Relaxed structures from a DFT study of these cases:
- a 2-atom Ir cluster on TiN(111), with a full layer of O in the places of the next N, and H on one O in three
- a single Ir adatom on TiN(111), with a full layer of O in the places of the next N, and H on one O in three
- a 3-atom Ir cluster on TiN(111), with a full layer of O in the places of the next N, and H on one O in three
- a 4-atom Ir cluster on TiN(111), with a full layer of O in the places of the next N, and H on one O in three
- a 5-atom Ir cluster on TiN(111), with a full layer of O in the places of the next N, and H on one O in three
- a 6-atom Ir cluster on TiN(111), with a full layer of O in the places of the next N, and H on one O in three

They can include metastable forms and reference structures, such as a clean host or a free molecule. Learned potentials proposed many of the starting structures, and made any amorphous part.

A slab (H4IrN36O24Ti48), relaxed in r2SCAN+rVV10 with the first 48 atoms held:
113
Lattice="10.3475 0 0 -5.1737 8.9612 0 0 0 28.8" pbc="T T F"
O 4.307 1.491 2
O 9.481 1.491 2
O 1.72 2.984 2
O 6.894 2.984 2
O -0.866 4.478 2
O 4.307 4.478 2
O 1.72 5.971 2
O 6.894 5.971 2
O -0.866 7.465 2
O 4.307 7.465 2
O -3.454 8.958 2
O 1.72 8.958 2
Ti 0.858 1.491 2.95
Ti 6.032 1.491 2.95
Ti 3.445 2.984 2.95
Ti 8.618 2.984 2.95
Ti 0.858 4.478 2.95
Ti 6.032 4.478 2.95
Ti -1.729 5.971 2.95
Ti 3.445 5.971 2.95
Ti 0.858 7.465 2.95
Ti 6.031 7.465 2.95
Ti -1.729 8.958 2.95
Ti 3.445 8.958 2.95
N 2.583 1.491 4.17
N 7.756 1.491 4.17
N -0.004 2.984 4.17
N 5.17 2.984 4.17
N 2.583 4.478 4.17
N 7.756 4.478 4.17
N -0.004 5.971 4.17
N 5.17 5.971 4.17
N -2.591 7.465 4.17
N 2.583 7.465 4.17
N -0.004 8.958 4.17
N 5.17 8.958 4.17
Ti 4.307 1.491 5.389
Ti 9.481 1.491 5.389
Ti 1.72 2.984 5.389
Ti 6.894 2.984 5.389
Ti -0.866 4.478 5.389
Ti 4.307 4.478 5.389
Ti 1.72 5.971 5.389
Ti 6.894 5.971 5.389
Ti -0.866 7.465 5.389
Ti 4.307 7.465 5.389
Ti -3.454 8.958 5.389
Ti 1.72 8.958 5.389
N 3.449 0.001 6.617
N 0.852 1.498 6.603
N 6.029 1.488 6.623
N 3.455 2.981 6.613
N 8.621 2.98 6.609
N 0.861 4.479 6.618
N 6.034 4.469 6.609
N -1.716 5.978 6.599
N 3.435 5.972 6.612
N 0.859 7.474 6.625
N 6.031 7.469 6.593
N 3.425 8.955 6.612
Ti 10.323 0 7.798
Ti 2.561 1.518 7.817
Ti 7.748 1.494 7.838
Ti -0.01 2.981 7.844
Ti -2.569 4.494 7.796
Ti 2.593 4.455 7.825
Ti 0.008 5.982 7.843
Ti 5.171 5.98 7.795
Ti -2.603 7.441 7.797
Ti 5.174 0.009 7.892
Ti 5.177 2.986 7.856
Ti 2.574 7.453 7.868
N -3.437 5.991 9.023
N 4.284 7.453 9.04
N -3.503 8.953 9.012
N -0.85 1.507 9.052
N 4.311 1.504 9.065
N 1.735 2.984 9.086
N 6.879 2.96 9.077
N 4.312 4.447 9.059
N -0.848 4.473 9.052
N 1.725 6.003 9.097
N -0.86 7.46 9.084
N 1.718 8.956 9.12
Ti -1.813 8.942 10.126
Ti 8.671 0.071 10.216
Ti 8.54 3.01 10.233
Ti 0.924 4.542 10.238
Ti 6.105 4.564 10.181
Ti 3.511 5.848 10.246
Ti -1.671 5.913 10.226
Ti 5.917 7.467 10.21
Ti 0.874 1.448 10.259
Ti 3.412 2.888 10.332
Ti 0.81 7.517 10.426
Ti 6.071 1.363 10.453
O -2.573 4.497 11.237
O 5.188 5.971 11.229
O 5.175 8.945 11.246
O 7.853 1.55 11.26
O 2.609 4.457 11.266
O -0.012 5.966 11.273
O -2.693 7.371 11.317
O 2.72 7.389 11.342
O 2.414 1.522 11.435
O -0.02 3.006 11.37
O 5.277 3.191 11.402
O 0.833 8.808 11.886
Ir 4.268 0.7 12.034
H -0.026 2.986 12.333
H -2.648 7.443 12.275
H 2.651 7.527 12.294
H 5.29 3.339 12.353

A slab (H4IrN36O24Ti48), relaxed in r2SCAN+rVV10 with the first 48 atoms held:
113
Lattice="10.3475 0 0 -5.1737 8.9612 0 0 0 28.8" pbc="T T F"
O 4.307 1.491 2
O 9.481 1.491 2
O 1.72 2.984 2
O 6.894 2.984 2
O -0.866 4.478 2
O 4.307 4.478 2
O 1.72 5.971 2
O 6.894 5.971 2
O -0.866 7.465 2
O 4.307 7.465 2
O -3.454 8.958 2
O 1.72 8.958 2
Ti 0.858 1.491 2.95
Ti 6.032 1.491 2.95
Ti 3.445 2.984 2.95
Ti 8.618 2.984 2.95
Ti 0.858 4.478 2.95
Ti 6.032 4.478 2.95
Ti -1.729 5.971 2.95
Ti 3.445 5.971 2.95
Ti 0.858 7.465 2.95
Ti 6.031 7.465 2.95
Ti -1.729 8.958 2.95
Ti 3.445 8.958 2.95
N 2.583 1.491 4.17
N 7.756 1.491 4.17
N -0.004 2.984 4.17
N 5.17 2.984 4.17
N 2.583 4.478 4.17
N 7.756 4.478 4.17
N -0.004 5.971 4.17
N 5.17 5.971 4.17
N -2.591 7.465 4.17
N 2.583 7.465 4.17
N -0.004 8.958 4.17
N 5.17 8.958 4.17
Ti 4.307 1.491 5.389
Ti 9.481 1.491 5.389
Ti 1.72 2.984 5.389
Ti 6.894 2.984 5.389
Ti -0.866 4.478 5.389
Ti 4.307 4.478 5.389
Ti 1.72 5.971 5.389
Ti 6.894 5.971 5.389
Ti -0.866 7.465 5.389
Ti 4.307 7.465 5.389
Ti -3.454 8.958 5.389
Ti 1.72 8.958 5.389
N 3.444 0 6.618
N 8.62 0.002 6.617
N 0.85 1.498 6.612
N 6.039 1.495 6.625
N 3.451 2.976 6.612
N 8.618 2.981 6.623
N 0.85 4.475 6.609
N 6.038 4.458 6.613
N -1.734 5.972 6.61
N 3.449 5.973 6.593
N -4.306 7.463 6.603
N 0.858 7.479 6.6
Ti 5.172 0.013 7.842
Ti 2.557 1.488 7.824
Ti 2.59 4.483 7.796
Ti 7.763 4.473 7.84
Ti -0.002 5.997 7.798
Ti 5.183 5.956 7.799
Ti 2.569 7.44 7.796
Ti -2.591 7.46 7.846
Ti -5.144 8.953 7.815
Ti 7.764 1.5 7.891
Ti -0.006 2.991 7.856
Ti 5.164 2.97 7.869
N 4.309 4.452 9.04
N 1.729 5.995 9.023
N 4.328 7.42 9.012
N 1.714 0.01 9.085
N 6.886 0.002 9.084
N -0.856 1.501 9.064
N 4.333 1.51 9.098
N 1.692 2.974 9.058
N 6.893 2.98 9.122
N -0.881 4.452 9.078
N -3.448 5.994 9.052
N -0.88 7.479 9.052
Ti 3.473 8.881 10.125
Ti 3.47 0.088 10.239
Ti 3.306 2.98 10.244
Ti 0.896 4.585 10.183
Ti 6.068 4.561 10.216
Ti -1.668 5.918 10.234
Ti 3.504 5.873 10.211
Ti 0.778 7.486 10.225
Ti 0.796 1.413 10.325
Ti 5.986 7.458 10.259
Ti 6.11 1.478 10.438
Ti 8.49 2.961 10.45
O 2.573 4.494 11.229
O 0.004 5.997 11.237
O 5.155 5.971 11.247
O 2.553 1.503 11.266
O 5.034 3.067 11.342
O -2.587 4.591 11.261
O 2.553 7.33 11.316
O -0.004 8.949 11.274
O 0.122 3.176 11.402
O -2.566 7.464 11.372
O -5.074 8.836 11.431
O 7.198 2.146 11.897
Ir 8.801 1.063 12.033
H 5.186 3.079 12.294
H -2.582 7.45 12.334
H 2.593 7.408 12.274
H 0.246 3.258 12.353

A slab (H4IrN36O24Ti48), relaxed in r2SCAN+rVV10 with the first 48 atoms held:
113
Lattice="10.3475 0 0 -5.1737 8.9612 0 0 0 28.8" pbc="T T F"
O 4.307 1.491 2
O 9.481 1.491 2
O 1.72 2.984 2
O 6.894 2.984 2
O -0.866 4.478 2
O 4.307 4.478 2
O 1.72 5.971 2
O 6.894 5.971 2
O -0.866 7.465 2
O 4.307 7.465 2
O -3.454 8.958 2
O 1.72 8.958 2
Ti 0.858 1.491 2.95
Ti 6.032 1.491 2.95
Ti 3.445 2.984 2.95
Ti 8.618 2.984 2.95
Ti 0.858 4.478 2.95
Ti 6.032 4.478 2.95
Ti -1.729 5.971 2.95
Ti 3.445 5.971 2.95
Ti 0.858 7.465 2.95
Ti 6.031 7.465 2.95
Ti -1.729 8.958 2.95
Ti 3.445 8.958 2.95
N 2.583 1.491 4.17
N 7.756 1.491 4.17
N -0.004 2.984 4.17
N 5.17 2.984 4.17
N 2.583 4.478 4.17
N 7.756 4.478 4.17
N -0.004 5.971 4.17
N 5.17 5.971 4.17
N -2.591 7.465 4.17
N 2.583 7.465 4.17
N -0.004 8.958 4.17
N 5.17 8.958 4.17
Ti 4.307 1.491 5.389
Ti 9.481 1.491 5.389
Ti 1.72 2.984 5.389
Ti 6.894 2.984 5.389
Ti -0.866 4.478 5.389
Ti 4.307 4.478 5.389
Ti 1.72 5.971 5.389
Ti 6.894 5.971 5.389
Ti -0.866 7.465 5.389
Ti 4.307 7.465 5.389
Ti -3.454 8.958 5.389
Ti 1.72 8.958 5.389
N 8.621 0 6.61
N 0.861 1.489 6.614
N 6.03 1.491 6.605
N 3.444 2.982 6.608
N 8.624 2.982 6.606
N 0.861 4.477 6.605
N 6.031 4.478 6.604
N -1.732 5.971 6.61
N 3.443 5.978 6.605
N 0.855 7.467 6.606
N 6.03 7.463 6.614
N -1.731 8.955 6.614
Ti 5.181 0.006 7.825
Ti 2.588 1.487 7.836
Ti 7.748 1.497 7.818
Ti -0.002 2.996 7.819
Ti 5.173 2.986 7.804
Ti 2.59 4.48 7.81
Ti 7.748 4.466 7.809
Ti -0.002 5.969 7.797
Ti 5.159 5.95 7.82
Ti -2.598 7.463 7.837
Ti 2.575 7.471 7.813
Ti 5.175 8.958 7.826
N 1.724 8.944 9.046
N -0.861 1.491 9.064
N 4.304 1.483 9.06
N 1.704 2.98 9.056
N 6.892 2.986 9.055
N -0.868 4.478 9.054
N 4.308 4.479 9.053
N -3.45 5.989 9.053
N 1.719 5.966 9.052
N -0.865 7.47 9.063
N 4.317 7.461 9.064
N -3.453 8.96 9.1
Ti 6.049 1.439 10.22
Ti 3.408 3.028 10.203
Ti 6.076 4.538 10.224
Ti 3.438 0.001 10.344
Ti 0.856 1.477 10.33
Ti 8.619 2.965 10.303
Ti 0.878 4.467 10.305
Ti -1.691 5.918 10.284
Ti 3.454 5.985 10.304
Ti -4.313 7.474 10.34
Ti 0.841 7.464 10.293
Ti 3.382 8.96 10.285
O 7.748 1.498 11.234
O -0.009 2.992 11.234
O 2.588 4.492 11.232
O 7.759 4.465 11.228
O 0.004 5.961 11.228
O 5.163 5.962 11.238
O 2.575 7.456 11.227
O -0.005 8.958 11.241
O 2.635 1.573 11.268
O -2.544 7.381 11.263
O 5.077 8.958 11.268
O 5.176 2.993 11.367
H 5.162 2.99 12.331
Ir -3.451 8.953 12.526
H 1.097 1.073 13.466
H -4.074 7.868 13.462
H -2.201 8.945 13.464

A slab (H4IrN36O24Ti48), relaxed in r2SCAN+rVV10 with the first 48 atoms held:
113
Lattice="10.3475 0 0 -5.1737 8.9612 0 0 0 28.8" pbc="T T F"
O 4.307 1.491 2
O 9.481 1.491 2
O 1.72 2.984 2
O 6.894 2.984 2
O -0.866 4.478 2
O 4.307 4.478 2
O 1.72 5.971 2
O 6.894 5.971 2
O -0.866 7.465 2
O 4.307 7.465 2
O -3.454 8.958 2
O 1.72 8.958 2
Ti 0.858 1.491 2.95
Ti 6.032 1.491 2.95
Ti 3.445 2.984 2.95
Ti 8.618 2.984 2.95
Ti 0.858 4.478 2.95
Ti 6.032 4.478 2.95
Ti -1.729 5.971 2.95
Ti 3.445 5.971 2.95
Ti 0.858 7.465 2.95
Ti 6.031 7.465 2.95
Ti -1.729 8.958 2.95
Ti 3.445 8.958 2.95
N 2.583 1.491 4.17
N 7.756 1.491 4.17
N -0.004 2.984 4.17
N 5.17 2.984 4.17
N 2.583 4.478 4.17
N 7.756 4.478 4.17
N -0.004 5.971 4.17
N 5.17 5.971 4.17
N -2.591 7.465 4.17
N 2.583 7.465 4.17
N -0.004 8.958 4.17
N 5.17 8.958 4.17
Ti 4.307 1.491 5.389
Ti 9.481 1.491 5.389
Ti 1.72 2.984 5.389
Ti 6.894 2.984 5.389
Ti -0.866 4.478 5.389
Ti 4.307 4.478 5.389
Ti 1.72 5.971 5.389
Ti 6.894 5.971 5.389
Ti -0.866 7.465 5.389
Ti 4.307 7.465 5.389
Ti -3.454 8.958 5.389
Ti 1.72 8.958 5.389
N 0.856 1.49 6.614
N 6.025 1.494 6.612
N 3.44 2.983 6.612
N 8.618 2.982 6.614
N 0.857 4.476 6.614
N 6.027 4.473 6.609
N -1.727 5.967 6.611
N 3.442 5.974 6.614
N 0.86 7.465 6.613
N 6.036 7.459 6.612
N -1.729 8.952 6.608
N 3.445 8.96 6.611
Ti 2.586 1.475 7.819
Ti 7.739 1.484 7.83
Ti -0.007 2.979 7.83
Ti 5.154 2.988 7.84
Ti 2.583 4.476 7.831
Ti 7.746 4.476 7.822
Ti -0.005 5.971 7.836
Ti 5.165 5.963 7.846
Ti -2.583 7.453 7.832
Ti 2.582 7.47 7.844
Ti 5.174 8.944 7.823
Ti -0.007 8.955 7.843
N 1.717 0.003 9.066
N 4.312 1.507 9.059
N 9.477 1.484 9.063
N 1.706 2.988 9.071
N 6.9 2.984 9.069
N -0.854 4.466 9.072
N 4.317 4.463 9.059
N -3.442 5.985 9.059
N 1.709 5.952 9.079
N -0.884 7.467 9.062
N 4.298 7.48 9.052
N 1.736 8.952 9.059
Ti 3.475 0.063 10.242
Ti 6.073 1.422 10.245
Ti 3.399 2.966 10.235
Ti 6.072 4.54 10.239
Ti -1.703 5.923 10.241
Ti 3.509 5.949 10.207
Ti 0.805 7.503 10.22
Ti 5.958 7.467 10.24
Ti 8.642 0.043 10.296
Ti 0.867 1.491 10.327
Ti 8.61 2.997 10.324
Ti 0.855 4.497 10.348
O -0.028 2.942 11.239
O 5.183 5.97 11.247
O 5.157 0.006 11.254
O 2.574 1.484 11.257
O 7.756 1.499 11.254
O 2.657 4.475 11.324
O 7.755 4.472 11.258
O -0.051 6.018 11.325
O 2.58 7.467 11.339
O -5.168 8.96 11.251
O 5.178 2.981 11.379
O -2.601 7.473 11.38
H 2.314 6.899 12.214
H 5.163 2.992 12.343
H -2.613 7.482 12.343
Ir 1.444 5.172 12.721
H 2.441 4.513 13.743

A slab (H4IrN36O24Ti48, net moment 1.1 μB), relaxed in r2SCAN+rVV10 with the first 48 atoms held:
113
Lattice="10.3475 0 0 -5.1737 8.9612 0 0 0 28.8" pbc="T T F"
O 4.307 1.491 2
O 9.481 1.491 2
O 1.72 2.984 2
O 6.894 2.984 2
O -0.866 4.478 2
O 4.307 4.478 2
O 1.72 5.971 2
O 6.894 5.971 2
O -0.866 7.465 2
O 4.307 7.465 2
O -3.454 8.958 2
O 1.72 8.958 2
Ti 0.858 1.491 2.95
Ti 6.032 1.491 2.95
Ti 3.445 2.984 2.95
Ti 8.618 2.984 2.95
Ti 0.858 4.478 2.95
Ti 6.032 4.478 2.95
Ti -1.729 5.971 2.95
Ti 3.445 5.971 2.95
Ti 0.858 7.465 2.95
Ti 6.031 7.465 2.95
Ti -1.729 8.958 2.95
Ti 3.445 8.958 2.95
N 2.583 1.491 4.17
N 7.756 1.491 4.17
N -0.004 2.984 4.17
N 5.17 2.984 4.17
N 2.583 4.478 4.17
N 7.756 4.478 4.17
N -0.004 5.971 4.17
N 5.17 5.971 4.17
N -2.591 7.465 4.17
N 2.583 7.465 4.17
N -0.004 8.958 4.17
N 5.17 8.958 4.17
Ti 4.307 1.491 5.389
Ti 9.481 1.491 5.389
Ti 1.72 2.984 5.389
Ti 6.894 2.984 5.389
Ti -0.866 4.478 5.389
Ti 4.307 4.478 5.389
Ti 1.72 5.971 5.389
Ti 6.894 5.971 5.389
Ti -0.866 7.465 5.389
Ti 4.307 7.465 5.389
Ti -3.454 8.958 5.389
Ti 1.72 8.958 5.389
N 0.856 1.493 6.614
N 6.032 1.495 6.614
N 3.449 2.985 6.614
N 8.623 2.984 6.615
N 0.857 4.474 6.614
N 6.031 4.475 6.613
N -1.729 5.974 6.613
N 3.442 5.975 6.614
N 0.862 7.466 6.613
N 6.033 7.465 6.614
N -1.73 8.956 6.613
N 3.443 8.957 6.614
Ti 2.583 1.493 7.835
Ti 7.758 1.491 7.841
Ti 2.584 4.477 7.828
Ti 7.757 4.477 7.836
Ti -0.001 5.969 7.835
Ti 5.165 5.968 7.838
Ti -2.592 7.466 7.847
Ti -0.002 8.959 7.835
Ti 5.169 8.96 7.838
Ti -0.002 2.988 7.858
Ti 5.167 2.986 7.857
Ti 2.583 7.466 7.854
N -0.863 1.498 9.078
N 4.317 1.496 9.064
N 1.709 2.982 9.065
N 6.885 2.985 9.074
N -0.868 4.466 9.065
N 4.316 4.467 9.065
N -3.446 5.982 9.067
N 1.724 5.982 9.063
N -0.879 7.467 9.066
N 4.298 7.474 9.064
N -3.448 8.949 9.069
N 1.727 8.949 9.073
Ti 3.385 2.968 10.227
Ti 0.87 4.538 10.229
Ti 3.495 5.932 10.223
Ti 3.479 0.072 10.255
Ti 8.654 0.062 10.275
Ti 0.895 1.423 10.261
Ti 6.071 1.423 10.258
Ti 8.543 2.984 10.27
Ti 6.074 4.548 10.255
Ti -1.684 5.905 10.253
Ti 0.781 7.47 10.255
Ti 5.953 7.462 10.254
O 2.58 1.488 11.263
O 7.753 1.491 11.271
O 2.596 4.477 11.327
O 7.756 4.483 11.268
O -0.005 5.982 11.261
O 5.174 5.969 11.259
O -0.01 8.958 11.264
O 5.173 8.953 11.267
O 0 2.98 11.377
O 5.164 2.988 11.383
O -2.591 7.465 11.382
O 2.574 7.453 11.379
H 5.108 3.018 12.347
H 0.176 3.124 12.327
H 2.543 7.23 12.328
H -2.591 7.463 12.346
Ir 2.244 4.625 13.221

A slab (H4IrN36O24Ti48), relaxed in r2SCAN+rVV10 with the first 48 atoms held:
113
Lattice="10.3475 0 0 -5.1737 8.9612 0 0 0 28.8" pbc="T T F"
O 4.307 1.491 2
O 9.481 1.491 2
O 1.72 2.984 2
O 6.894 2.984 2
O -0.866 4.478 2
O 4.307 4.478 2
O 1.72 5.971 2
O 6.894 5.971 2
O -0.866 7.465 2
O 4.307 7.465 2
O -3.454 8.958 2
O 1.72 8.958 2
Ti 0.858 1.491 2.95
Ti 6.032 1.491 2.95
Ti 3.445 2.984 2.95
Ti 8.618 2.984 2.95
Ti 0.858 4.478 2.95
Ti 6.032 4.478 2.95
Ti -1.729 5.971 2.95
Ti 3.445 5.971 2.95
Ti 0.858 7.465 2.95
Ti 6.031 7.465 2.95
Ti -1.729 8.958 2.95
Ti 3.445 8.958 2.95
N 2.583 1.491 4.17
N 7.756 1.491 4.17
N -0.004 2.984 4.17
N 5.17 2.984 4.17
N 2.583 4.478 4.17
N 7.756 4.478 4.17
N -0.004 5.971 4.17
N 5.17 5.971 4.17
N -2.591 7.465 4.17
N 2.583 7.465 4.17
N -0.004 8.958 4.17
N 5.17 8.958 4.17
Ti 4.307 1.491 5.389
Ti 9.481 1.491 5.389
Ti 1.72 2.984 5.389
Ti 6.894 2.984 5.389
Ti -0.866 4.478 5.389
Ti 4.307 4.478 5.389
Ti 1.72 5.971 5.389
Ti 6.894 5.971 5.389
Ti -0.866 7.465 5.389
Ti 4.307 7.465 5.389
Ti -3.454 8.958 5.389
Ti 1.72 8.958 5.389
N 3.437 0.001 6.625
N 0.862 1.492 6.623
N 6.019 1.483 6.599
N 3.44 2.983 6.617
N 8.626 2.978 6.609
N 0.856 4.467 6.613
N 6.028 4.48 6.593
N -1.724 5.981 6.612
N 3.441 5.981 6.603
N -4.302 7.48 6.612
N 0.856 7.462 6.618
N 3.447 8.954 6.609
Ti -0.004 0.006 7.838
Ti 7.732 1.48 7.797
Ti 5.197 2.983 7.797
Ti 2.57 4.51 7.817
Ti 7.748 4.481 7.795
Ti 0.011 5.951 7.825
Ti 5.177 5.99 7.798
Ti 2.588 7.468 7.844
Ti -0.02 8.952 7.843
Ti 2.571 1.493 7.891
Ti -0.01 2.98 7.856
Ti -2.576 7.467 7.868
N 6.869 2.98 9.023
N 4.337 4.519 9.012
N -3.432 5.986 9.04
N -0.838 1.491 9.077
N 4.308 1.482 9.083
N 1.706 2.988 9.065
N -0.842 4.458 9.06
N 1.713 5.958 9.087
N -0.896 7.477 9.097
N 4.285 7.459 9.052
N 1.716 8.94 9.052
N -3.449 8.959 9.12
Ti 3.501 3.049 10.125
Ti 8.635 0.078 10.234
Ti 6.053 1.411 10.226
Ti 8.507 2.964 10.181
Ti 6.088 4.579 10.211
Ti -1.654 5.853 10.245
Ti 0.77 7.44 10.239
Ti 5.942 7.456 10.216
Ti 0.96 4.458 10.336
Ti 3.474 5.938 10.258
Ti 3.422 0.067 10.428
Ti 0.947 1.392 10.45
O 7.73 1.485 11.236
O 7.747 4.462 11.228
O 5.179 5.96 11.247
O 5.178 0.001 11.273
O 5.302 3.026 11.316
O 0 5.938 11.267
O -2.594 7.309 11.343
O 5.069 8.904 11.26
O -0.238 2.994 11.403
O 2.639 4.639 11.436
O 2.572 7.489 11.372
O 2.293 0.691 11.887
Ir 2.424 2.624 12.033
H 5.214 3.022 12.274
H -2.679 7.435 12.294
H 2.593 7.483 12.334
H -0.375 3.055 12.354

A slab (H4IrN36O24Ti48, net moment 1.1 μB), relaxed in RPBE with the first 48 atoms held:
113
Lattice="10.3475 0 0 -5.1737 8.9612 0 0 0 28.8" pbc="T T F"
O 4.307 1.491 2
O 9.481 1.491 2
O 1.72 2.984 2
O 6.894 2.984 2
O -0.866 4.478 2
O 4.307 4.478 2
O 1.72 5.971 2
O 6.894 5.971 2
O -0.866 7.465 2
O 4.307 7.465 2
O -3.454 8.958 2
O 1.72 8.958 2
Ti 0.858 1.491 2.95
Ti 6.032 1.491 2.95
Ti 3.445 2.984 2.95
Ti 8.619 2.984 2.95
Ti 0.858 4.478 2.95
Ti 6.032 4.478 2.95
Ti -1.729 5.971 2.95
Ti 3.445 5.971 2.95
Ti 0.858 7.465 2.95
Ti 6.031 7.465 2.95
Ti -1.729 8.958 2.95
Ti 3.445 8.958 2.95
N 2.583 1.491 4.17
N 7.756 1.491 4.17
N -0.004 2.984 4.17
N 5.17 2.984 4.17
N 2.583 4.478 4.17
N 7.756 4.478 4.17
N -0.004 5.971 4.17
N 5.17 5.971 4.17
N -2.591 7.465 4.17
N 2.583 7.465 4.17
N -0.004 8.958 4.17
N 5.17 8.958 4.17
Ti 4.307 1.491 5.389
Ti 9.481 1.491 5.389
Ti 1.72 2.984 5.389
Ti 6.894 2.984 5.389
Ti -0.866 4.478 5.389
Ti 4.307 4.478 5.389
Ti 1.72 5.971 5.389
Ti 6.894 5.971 5.389
Ti -0.866 7.465 5.389
Ti 4.307 7.465 5.389
Ti -3.454 8.958 5.389
Ti 1.72 8.958 5.389
N 0.856 1.493 6.646
N 6.031 1.495 6.646
N 3.449 2.984 6.646
N 8.623 2.984 6.646
N 0.857 4.474 6.646
N 6.03 4.475 6.645
N -1.729 5.973 6.645
N 3.442 5.974 6.646
N 0.861 7.465 6.645
N 6.032 7.463 6.646
N -1.73 8.957 6.645
N 3.443 8.956 6.646
Ti 2.583 1.492 7.89
Ti 7.757 1.491 7.896
Ti -0.002 2.986 7.905
Ti 5.167 2.987 7.906
Ti 2.584 4.476 7.882
Ti 7.756 4.476 7.889
Ti -0.001 5.969 7.889
Ti 5.164 5.967 7.894
Ti -2.592 7.465 7.895
Ti 2.582 7.466 7.902
Ti -0.002 8.958 7.888
Ti 5.169 8.96 7.892
N 4.313 1.501 9.14
N 1.71 2.981 9.138
N 6.888 2.986 9.147
N -0.867 4.466 9.138
N 4.316 4.467 9.14
N -3.446 5.981 9.14
N 1.725 5.983 9.135
N -0.879 7.468 9.139
N 4.296 7.469 9.14
N -3.45 8.949 9.142
N 1.727 8.949 9.146
N -0.863 1.496 9.151
Ti 3.478 0.071 10.346
Ti 6.072 1.424 10.347
Ti 3.383 2.978 10.329
Ti 0.874 4.536 10.318
Ti 6.074 4.546 10.345
Ti -1.685 5.907 10.344
Ti 3.489 5.927 10.321
Ti 0.783 7.47 10.344
Ti 5.955 7.461 10.345
Ti 8.653 0.06 10.368
Ti 0.893 1.425 10.352
Ti 8.546 2.984 10.364
O 2.58 1.488 11.383
O 7.753 1.492 11.393
O 7.757 4.484 11.389
O -0.004 5.982 11.379
O 5.175 5.97 11.379
O -0.009 8.959 11.384
O 5.174 8.953 11.388
O 0.004 2.983 11.508
O 5.168 2.986 11.514
O 2.582 4.479 11.502
O -2.59 7.466 11.515
O 2.573 7.452 11.51
H 5.133 3.008 12.484
H 0.211 3.146 12.458
H 2.539 7.205 12.462
H -2.591 7.464 12.485
Ir 2.235 4.637 13.419

A slab (H4IrN36O24Ti48), relaxed in PBEsol with the first 48 atoms held:
113
Lattice="10.3475 0 0 -5.1737 8.9612 0 0 0 28.8" pbc="T T F"
O 4.307 1.491 2
O 9.481 1.491 2
O 1.72 2.984 2
O 6.894 2.984 2
O -0.866 4.478 2
O 4.307 4.478 2
O 1.72 5.971 2
O 6.894 5.971 2
O -0.866 7.465 2
O 4.307 7.465 2
O -3.454 8.958 2
O 1.72 8.958 2
Ti 0.858 1.491 2.95
Ti 6.032 1.491 2.95
Ti 3.445 2.984 2.95
Ti 8.619 2.984 2.95
Ti 0.858 4.478 2.95
Ti 6.032 4.478 2.95
Ti -1.729 5.971 2.95
Ti 3.445 5.971 2.95
Ti 0.858 7.465 2.95
Ti 6.031 7.465 2.95
Ti -1.729 8.958 2.95
Ti 3.445 8.958 2.95
N 2.583 1.491 4.17
N 7.756 1.491 4.17
N -0.004 2.984 4.17
N 5.17 2.984 4.17
N 2.583 4.478 4.17
N 7.756 4.478 4.17
N -0.004 5.971 4.17
N 5.17 5.971 4.17
N -2.591 7.465 4.17
N 2.583 7.465 4.17
N -0.004 8.958 4.17
N 5.17 8.958 4.17
Ti 4.307 1.491 5.389
Ti 9.481 1.491 5.389
Ti 1.72 2.984 5.389
Ti 6.894 2.984 5.389
Ti -0.866 4.478 5.389
Ti 4.307 4.478 5.389
Ti 1.72 5.971 5.389
Ti 6.894 5.971 5.389
Ti -0.866 7.465 5.389
Ti 4.307 7.465 5.389
Ti -3.454 8.958 5.389
Ti 1.72 8.958 5.389
N 0.861 1.492 6.582
N 6.027 1.491 6.597
N -1.731 2.997 6.586
N 3.454 2.982 6.59
N 0.859 4.482 6.601
N 6.031 4.481 6.604
N -1.721 5.976 6.611
N 3.439 5.978 6.601
N 0.858 7.461 6.608
N 6.038 7.457 6.6
N -1.722 8.939 6.597
N 3.437 8.955 6.597
Ti 0.003 0.002 7.778
Ti 2.595 1.472 7.776
Ti 7.758 1.514 7.78
Ti -0.024 2.961 7.778
Ti 5.17 2.98 7.822
Ti -2.59 4.493 7.818
Ti 2.617 4.474 7.793
Ti 5.149 5.969 7.804
Ti -2.591 7.453 7.847
Ti 2.581 7.47 7.837
Ti 0 8.952 7.812
Ti 0.005 5.98 7.86
N -0.857 1.514 8.994
N 4.312 1.515 9.018
N 1.743 2.933 8.972
N 6.88 3 9.018
N -0.872 4.482 9.046
N 1.728 5.981 9.029
N 4.277 7.453 9.032
N -3.453 8.93 9.01
N 1.705 8.934 9.044
N 4.299 4.492 9.053
N -3.426 5.991 9.065
N -0.866 7.462 9.081
Ti 8.66 0.108 10.147
Ti 0.891 4.386 10.07
Ti 3.478 0.082 10.174
Ti 0.916 1.393 10.17
Ti 6.091 1.439 10.188
Ti 3.396 2.981 10.219
Ti 8.538 3.005 10.184
Ti 6.054 4.565 10.198
Ti 5.892 7.461 10.208
Ti 3.371 5.894 10.296
Ti -1.668 5.952 10.361
Ti 0.728 7.452 10.389
O 10.336 0.01 11.191
O 5.169 0.108 11.218
O 2.571 1.488 11.205
O 7.759 1.518 11.195
O 7.754 4.47 11.231
O 5.137 5.98 11.225
O -0.034 2.856 11.27
O 5.194 2.981 11.325
O -2.71 7.538 11.298
O 2.687 4.343 11.405
O 2.699 7.665 11.36
O -0.53 6.606 11.828
Ir 1.081 5.546 11.972
H 0.044 3.031 12.225
H 5.181 2.965 12.297
H -2.513 7.526 12.252
H 2.791 7.727 12.325
